Relaxed point defects in ZnAl2Te4 (P-421m)

Each is one defect in a periodic cell, named by the atoms that it adds and removes. Nearby atoms may have rearranged, and its site needn't be the most stable one. Unless it was free, the lattice is the bulk crystal's, which may come from another functional.

Al in place of one Te atom (Al17Te31Zn8, charge -2, atomic moments summing to 0.3 μB), relaxed in r2SCAN:
56
Lattice="0 0 11.9262 12.0826 0 0 0 12.0826 0" pbc="T T T"
Al 12.08 6.049 0.071
Te 1.615 1.614 1.371
Te 7.617 1.587 1.41
Te 4.544 4.482 1.417
Te 10.518 4.483 1.445
Te 1.598 7.653 1.367
Te 7.646 7.666 1.371
Te 4.478 10.529 1.412
Te 10.513 10.596 1.414
Al 2.964 0.01 2.957
Al 9.091 0.027 3.003
Zn 0.032 3.076 2.998
Al 6.058 3.061 3.006
Zn 3.017 6.086 2.964
Zn 9.105 6.077 2.995
Al 6.04 9.013 2.957
Zn 0.033 9.074 2.963
Te 4.554 1.475 4.537
Te 4.619 7.529 4.521
Te 7.505 10.606 4.533
Te 1.481 10.67 4.521
Te 10.631 1.465 4.566
Te 7.494 4.604 4.57
Te 1.465 4.651 4.559
Te 10.677 7.518 4.554
Al 9.013 2.984 6.01
Al 2.983 3.114 5.999
Al 9.143 9.036 5.998
Al 2.908 8.958 6.057
Al 1.348 7.399 7.306
Te 4.578 10.627 7.318
Te 7.455 1.431 7.366
Te 1.447 1.494 7.405
Te 4.633 4.591 7.38
Te 10.691 4.661 7.355
Te 7.523 7.5 7.404
Te 10.616 10.685 7.386
Al 2.88 6.068 8.78
Al 0.014 8.931 8.779
Zn 6.013 2.964 8.935
Zn 8.986 12.072 8.936
Al 0.017 3.043 8.973
Al 9.072 6.069 8.972
Zn 5.946 9.099 8.954
Zn 3.051 11.997 8.953
Te 4.448 1.556 10.518
Te 10.497 1.607 10.488
Te 7.637 4.465 10.488
Te 4.432 7.527 10.475
Te 1.475 10.483 10.471
Te 7.588 10.497 10.517
Te 1.578 4.437 10.573
Te 10.465 7.629 10.573
Al 6.033 0 11.837
Al 0.019 0.042 11.88
Al 6.073 6.07 11.882

Al in place of one Zn atom (Al33Te64Zn15, charge +1), relaxed in r2SCAN:
112
Lattice="0 12.0826 -11.9262 12.0826 0 -11.9262 -12.0826 0 -11.9262" pbc="T T T"
Al -2.989 12.081 -32.79
Te 1.453 10.651 -31.226
Al -2.943 8.984 -29.81
Te 1.474 7.521 -28.408
Te -1.436 10.629 -28.406
Te 4.629 10.667 -28.403
Zn -6.036 9.106 -26.827
Al -0.009 9.093 -26.839
Zn 6.048 9.106 -26.83
Zn -9.015 12.073 -26.823
Zn -3.083 12.069 -26.837
Zn 9.026 12.072 -26.826
Te 1.563 4.479 -25.272
Te -1.563 7.609 -25.269
Te 4.454 7.603 -25.268
Te 1.564 10.499 -25.265
Te -4.442 10.481 -25.233
Te 7.639 10.486 -25.237
Al -6.047 12.079 -23.968
Al -0.036 12.075 -23.898
Al -0.002 6.042 -23.751
Te -1.593 4.45 -22.464
Te 1.596 7.638 -22.471
Te 1.586 1.561 -22.439
Te 4.481 4.46 -22.434
Te -4.48 7.628 -22.442
Te 7.603 7.628 -22.442
Te -7.603 10.527 -22.431
Te -1.58 10.517 -22.446
Te 4.484 10.529 -22.425
Te 10.498 10.524 -22.437
Al 2.991 0.005 -20.867
Al 6.03 3.046 -20.865
Al -6.033 3.053 -20.867
Zn -0.007 3.063 -20.878
Zn -2.978 6.035 -20.88
Zn 2.973 6.052 -20.876
Al -6.041 9.036 -20.877
Zn 0.014 9.008 -20.876
Al 6.045 9.032 -20.854
Al -3.017 12.063 -20.905
Zn 9.077 6.066 -20.84
Al 3.017 12.066 -20.829
Te -1.452 1.43 -19.299
Te 4.574 1.468 -19.289
Te -4.608 4.588 -19.299
Te 1.409 4.633 -19.308
Te 7.461 4.593 -19.293
Te -7.474 7.496 -19.3
Te -1.407 7.451 -19.307
Te 4.61 7.494 -19.293
Te 10.678 7.455 -19.297
Te -4.567 10.615 -19.292
Te 1.451 10.649 -19.289
Te 7.515 10.612 -19.29
Al -3.099 2.94 -17.898
Al 8.976 2.995 -17.856
Al 2.94 3.103 -17.899
Al -2.936 8.978 -17.894
Al -8.985 9.145 -17.896
Al 3.105 9.139 -17.885
Te -4.632 1.418 -16.479
Te 7.471 1.42 -16.476
Te 1.44 1.461 -16.479
Te -7.513 4.605 -16.488
Te -1.471 4.576 -16.501
Te 4.589 4.605 -16.492
Te 10.626 4.592 -16.474
Te -4.582 7.48 -16.48
Te 1.474 7.514 -16.486
Te 7.498 7.478 -16.477
Te -1.434 10.62 -16.48
Te 4.63 10.669 -16.474
Zn 3.068 0.009 -14.907
Zn -6.048 2.971 -14.903
Al -0.004 2.997 -14.932
Zn 6.033 2.989 -14.905
Al -9.04 6.044 -14.909
Al -3.05 6.036 -14.922
Al 3.066 6.048 -14.925
Al 9.029 6.054 -14.904
Al 0.012 9.094 -14.913
Te -1.576 1.601 -13.357
Te 1.581 4.469 -13.367
Te -1.563 7.599 -13.351
Te -7.642 1.597 -13.315
Te 4.447 1.597 -13.312
Te 10.519 1.585 -13.334
Te -4.45 4.482 -13.339
Te 7.633 4.479 -13.339
Te 4.449 7.608 -13.338
Te 1.566 10.487 -13.329
Al 6.047 0.004 -12.031
Al -12.079 -0.001 -11.926
Al -6.045 6.039 -11.93
Al 0.037 6.048 -11.874
Al 6.044 6.048 -11.938
Te -4.486 1.569 -10.514
Te 1.583 1.562 -10.514
Te 7.603 1.56 -10.501
Te -1.573 4.45 -10.523
Te 4.488 4.45 -10.52
Te 1.587 7.64 -10.545
Zn 3.01 6.073 -8.995
Al -0.003 3.043 -8.949
Zn 0.001 9.029 -8.949
Te -1.461 1.443 -7.376
Te 4.587 1.467 -7.352
Te 1.42 4.609 -7.394
Al 2.949 3.055 -5.932
Te 1.419 1.444 -4.538
Al -0.005 2.994 -2.972

Zn in place of one Al atom (Al31Te64Zn17, charge -1), relaxed in r2SCAN:
112
Lattice="0 12.0826 -11.9262 12.0826 0 -11.9262 -12.0826 0 -11.9262" pbc="T T T"
Al -2.981 12.08 -32.791
Te 1.439 10.658 -31.211
Te 1.475 7.509 -28.411
Te -1.437 10.622 -28.407
Te 4.606 10.649 -28.412
Zn -6.03 9.105 -26.82
Al 0.002 9.085 -26.849
Zn 6.029 9.108 -26.835
Zn -3.064 12.066 -26.829
Zn 3.062 12.08 -26.841
Te 1.566 4.47 -25.271
Te -1.558 7.601 -25.281
Te 4.451 7.595 -25.264
Te 1.559 10.49 -25.269
Te -4.433 10.483 -25.239
Te 7.632 10.487 -25.247
Al -6.037 6.05 -23.856
Al -6.052 12.035 -23.92
Al -0.002 12.08 -23.861
Al 0.008 0.043 -23.824
Al 0 6.037 -23.758
Al 6.037 6.037 -23.847
Te 1.594 1.574 -22.46
Te -1.597 4.457 -22.467
Te 1.592 7.633 -22.469
Te 4.492 4.455 -22.426
Te -4.474 7.623 -22.44
Te 7.599 7.627 -22.437
Te -7.607 10.513 -22.432
Te -1.585 10.532 -22.433
Te 4.486 10.528 -22.426
Te 10.51 10.531 -22.43
Zn 2.975 0.002 -20.869
Zn 0.031 3.042 -20.934
Al -6.043 3.051 -20.871
Zn -2.981 6.036 -20.887
Zn 2.973 6.037 -20.876
Zn 0.006 9.018 -20.881
Al 6.045 9.035 -20.861
Al -6.062 9.053 -20.909
Al 6.016 3.028 -20.823
Zn -12.051 9.052 -20.829
Te -1.445 1.439 -19.312
Te 4.58 1.467 -19.284
Te -4.609 4.584 -19.302
Te 1.411 4.618 -19.313
Te 7.479 4.591 -19.3
Te 10.669 7.447 -19.305
Te -7.47 7.506 -19.313
Te -1.411 7.451 -19.309
Te 4.61 7.497 -19.297
Te -4.578 10.606 -19.302
Te 7.514 10.614 -19.291
Te 1.457 10.651 -19.297
Al -3.092 2.936 -17.907
Al 8.979 2.945 -17.893
Al 2.982 3.089 -17.934
Al -2.947 8.984 -17.906
Al 9.145 8.977 -17.893
Al 3.103 9.142 -17.889
Al -9.02 9.151 -17.938
Te -4.617 1.419 -16.473
Te 7.456 1.419 -16.47
Te 1.456 1.472 -16.49
Te -7.504 4.601 -16.472
Te -1.472 4.566 -16.49
Te 4.583 4.612 -16.479
Te 10.612 4.568 -16.488
Te -4.58 7.482 -16.476
Te 1.477 7.524 -16.477
Te 7.502 7.478 -16.474
Te -1.443 10.621 -16.484
Te 4.624 10.668 -16.466
Zn -9.024 0.007 -14.887
Zn 9.02 0.002 -14.905
Zn -6.051 2.965 -14.897
Al 0.014 2.99 -14.924
Zn 6.033 2.985 -14.905
Al -9.045 6.041 -14.91
Al -3.047 6.039 -14.916
Al 3.059 6.044 -14.913
Al 9.036 6.039 -14.915
Al 0.002 9.105 -14.908
Te -1.553 1.589 -13.351
Te 1.562 4.484 -13.352
Te -1.56 7.602 -13.354
Te -7.619 1.575 -13.301
Te 4.443 1.591 -13.319
Te 10.51 1.589 -13.345
Te -4.454 4.483 -13.341
Te 7.63 4.484 -13.34
Te 4.449 7.608 -13.334
Te 1.547 10.508 -13.327
Al 6.043 0.003 -12.036
Al 0.002 6.044 -11.824
Te -4.499 1.556 -10.489
Te 1.583 1.556 -10.514
Te 7.6 1.557 -10.502
Te -1.592 4.451 -10.538
Te 4.486 4.457 -10.517
Te 1.579 7.64 -10.53
Zn 2.984 6.06 -8.957
Al -3.006 0.004 -8.937
Al 2.992 0.002 -8.939
Zn -0.011 3.061 -8.95
Zn -2.98 6.034 -8.944
Te -1.458 1.431 -7.369
Te 4.571 1.472 -7.367
Te 1.415 4.629 -7.386
Al 2.937 3.102 -5.964
Te 1.435 1.464 -4.546
Al -0.009 2.992 -2.979
